Relaxed surfaces of InLi2Ni2O5 (C2/m)

Miller indices refer to the conventional cell with roughly a = 9.9 Å, b = 3.0 Å, c = 7.3 Å, beta = 119.5°. A slab's termination, or an adsorbate's site, needn't be the most stable one. Unless it was free, the lattice is the bulk crystal's, which may come from another functional.

A (31-2) slab (4 In, 8 Li, 8 Ni and 20 O atoms, net moment 11.7 μB), relaxed in RPBE:
40
Lattice="6.7743 0 0 -0.027 6.9289 0 0 0 21.0473" pbc="T T F"
O 1.876 1.044 7.048
O 4.86 6.082 7.199
In 0.065 6.909 7.228
O 0.63 4.72 7.267
Li 3.731 1.504 7.379
O 6.245 2.26 7.391
Ni 1.316 2.836 7.357
Ni 5.464 4.126 7.362
Li 2.695 5.251 7.428
O 3.2 3.382 7.521
O 6.747 0.114 9.415
Ni 6.065 2.123 9.442
O 5.146 4.01 9.373
Li 0.782 4.803 9.437
O 2.653 5.581 9.419
In 4.71 6.235 9.429
Li 1.895 0.82 9.535
O 1.37 2.824 9.48
Ni 3.263 3.428 9.451
O 4.094 1.441 9.601
O 3.241 3.447 11.447
Li 5.44 4.068 11.512
Li 6.553 0.085 11.61
Ni 4.071 1.461 11.597
O 5.964 2.064 11.567
Ni 1.269 2.765 11.606
O 0.588 4.774 11.633
In 2.597 5.582 11.618
O 4.655 6.236 11.628
O 2.189 0.878 11.674
O 4.135 1.507 13.527
Li 4.613 6.567 13.619
Ni 1.87 0.762 13.686
Ni 6.019 2.053 13.691
O 1.089 2.628 13.656
Li 3.604 3.384 13.668
O 6.704 0.168 13.781
In 0.469 4.909 13.819
O 2.448 5.736 13.849
O 5.459 3.844 13.999

A (31-2) slab with O added as an adsorbate (4 In, 8 Li, 8 Ni and 21 O atoms, net moment 9.9 μB), relaxed in RPBE with the first 20 atoms held:
41
Lattice="6.7743 0 0 -0.027 6.9289 0 0 0 21.0473" pbc="T T F"
O 1.876 1.044 5.798
O 4.86 6.082 5.949
O 0.63 4.72 6.017
In 0.065 6.909 5.978
Li 3.731 1.504 6.129
O 6.245 2.26 6.141
Ni 1.316 2.836 6.107
Ni 5.464 4.126 6.112
Li 2.695 5.251 6.178
O 3.2 3.382 6.271
O 5.146 4.01 8.123
O 6.747 0.114 8.165
Ni 6.065 2.123 8.192
O 1.37 2.824 8.23
Ni 3.263 3.428 8.201
Li 0.782 4.803 8.187
O 2.653 5.581 8.169
In 4.71 6.235 8.179
Li 1.895 0.82 8.285
O 4.094 1.441 8.351
O 3.246 3.425 10.155
Ni 4.072 1.466 10.347
O 5.977 2.053 10.343
Ni 1.277 2.777 10.315
Li 5.41 4.053 10.283
Li 6.554 0.088 10.358
O 0.593 4.774 10.355
In 2.601 5.581 10.379
O 4.652 6.246 10.381
O 2.196 0.899 10.533
O 4.361 1.308 12.326
Ni 6.043 2.115 12.428
O 1.016 2.726 12.381
Li 4.617 6.285 12.392
O 6.726 0.142 12.533
Ni 1.774 0.838 12.546
In 0.486 4.922 12.559
O 2.523 5.585 12.612
O 5.417 3.923 12.729
Li 3.48 3.741 12.86
O 3.325 1.771 13.205

A (31-2) slab with O added as an adsorbate (4 In, 8 Li, 8 Ni and 21 O atoms, net moment 9.9 μB), relaxed in RPBE with the first 20 atoms held:
41
Lattice="6.7743 0 0 -0.027 6.9289 0 0 0 21.0473" pbc="T T F"
O 1.876 1.044 5.798
O 4.86 6.082 5.949
O 0.63 4.72 6.017
In 0.065 6.909 5.978
Li 3.731 1.504 6.129
O 6.245 2.26 6.141
Ni 1.316 2.836 6.107
Ni 5.464 4.126 6.112
Li 2.695 5.251 6.178
O 3.2 3.382 6.271
O 5.146 4.01 8.123
O 6.747 0.114 8.165
Ni 6.065 2.123 8.192
O 1.37 2.824 8.23
Ni 3.263 3.428 8.201
Li 0.782 4.803 8.187
O 2.653 5.581 8.169
In 4.71 6.235 8.179
Li 1.895 0.82 8.285
O 4.094 1.441 8.351
O 6.001 2.059 10.204
O 3.239 3.446 10.179
Li 6.562 0.005 10.283
Ni 4.089 1.444 10.329
O 2.196 0.892 10.426
Ni 1.272 2.778 10.356
Li 5.444 4.103 10.383
O 0.597 4.826 10.437
In 2.606 5.592 10.383
O 4.661 6.253 10.369
O 4.165 1.473 12.245
O 0.026 0.395 12.374
Ni 6.017 2.105 12.399
O 1.132 2.684 12.441
Li 3.59 3.349 12.375
Ni 2.026 0.826 12.456
O 5.417 3.839 12.548
O 2.495 5.763 12.603
Li 4.484 6.413 12.564
In 0.546 4.794 12.663
O 6.271 6.483 13.51

A (31-2) slab (4 In, 8 Li, 8 Ni and 20 O atoms, net moment 9.9 μB), relaxed in RPBE with the first 20 atoms held:
40
Lattice="6.7743 0 0 -0.027 6.9289 0 0 0 21.0473" pbc="T T F"
O 1.876 1.044 5.798
O 4.86 6.082 5.949
O 0.63 4.72 6.017
In 0.065 6.909 5.978
Li 3.731 1.504 6.129
O 6.245 2.26 6.141
Ni 1.316 2.836 6.107
Ni 5.464 4.126 6.112
Li 2.695 5.251 6.178
O 3.2 3.382 6.271
O 5.146 4.01 8.123
O 6.747 0.114 8.165
Ni 6.065 2.123 8.192
O 1.37 2.824 8.23
Ni 3.263 3.428 8.201
Li 0.782 4.803 8.187
O 2.653 5.581 8.169
In 4.71 6.235 8.179
Li 1.895 0.82 8.285
O 4.094 1.441 8.351
O 5.992 2.071 10.196
O 3.242 3.445 10.185
Ni 4.077 1.465 10.339
Li 5.435 4.073 10.306
Li 6.553 0.084 10.356
O 2.191 0.88 10.431
Ni 1.263 2.765 10.364
O 0.596 4.782 10.371
In 2.602 5.587 10.369
O 4.655 6.246 10.37
O 4.174 1.519 12.261
Ni 1.855 0.763 12.431
Ni 6.021 2.056 12.431
O 1.079 2.632 12.416
Li 3.599 3.382 12.415
Li 4.625 6.577 12.362
O 6.688 0.168 12.496
O 5.454 3.855 12.646
In 0.473 4.913 12.561
O 2.448 5.735 12.601

A (31-2) slab with O2H added as an adsorbate (1 H, 4 In, 8 Li, 8 Ni and 22 O atoms, net moment 8.9 μB), relaxed in RPBE with the first 20 atoms held:
43
Lattice="6.7743 0 0 -0.027 6.9289 0 0 0 21.0473" pbc="T T F"
O 1.876 1.044 5.798
O 4.86 6.082 5.949
O 0.63 4.72 6.017
In 0.065 6.909 5.978
Li 3.731 1.504 6.129
O 6.245 2.26 6.141
Ni 1.316 2.836 6.107
Ni 5.464 4.126 6.112
Li 2.695 5.251 6.178
O 3.2 3.382 6.271
O 5.146 4.01 8.123
O 6.747 0.114 8.165
Ni 6.065 2.123 8.192
O 1.37 2.824 8.23
Ni 3.263 3.428 8.201
Li 0.782 4.803 8.187
O 2.653 5.581 8.169
In 4.71 6.235 8.179
Li 1.895 0.82 8.285
O 4.094 1.441 8.351
O 3.244 3.439 10.191
Li 6.552 0.122 10.332
Ni 4.078 1.472 10.35
O 5.961 2.093 10.287
Ni 1.284 2.767 10.311
Li 5.449 4.076 10.259
O 0.613 4.721 10.379
In 2.6 5.583 10.356
O 4.654 6.232 10.365
O 2.167 0.878 10.529
O 4.202 1.526 12.254
O 1.135 2.607 12.347
Li 4.633 6.585 12.332
O 6.678 0.156 12.36
Ni 6.062 2.048 12.402
Ni 1.88 0.788 12.522
Li 3.648 3.361 12.451
In 0.476 4.951 12.582
O 2.457 5.8 12.557
O 5.502 3.847 12.736
O 1.819 0.95 14.368
H 2.318 6.224 15.127
O 1.451 6.678 15.071
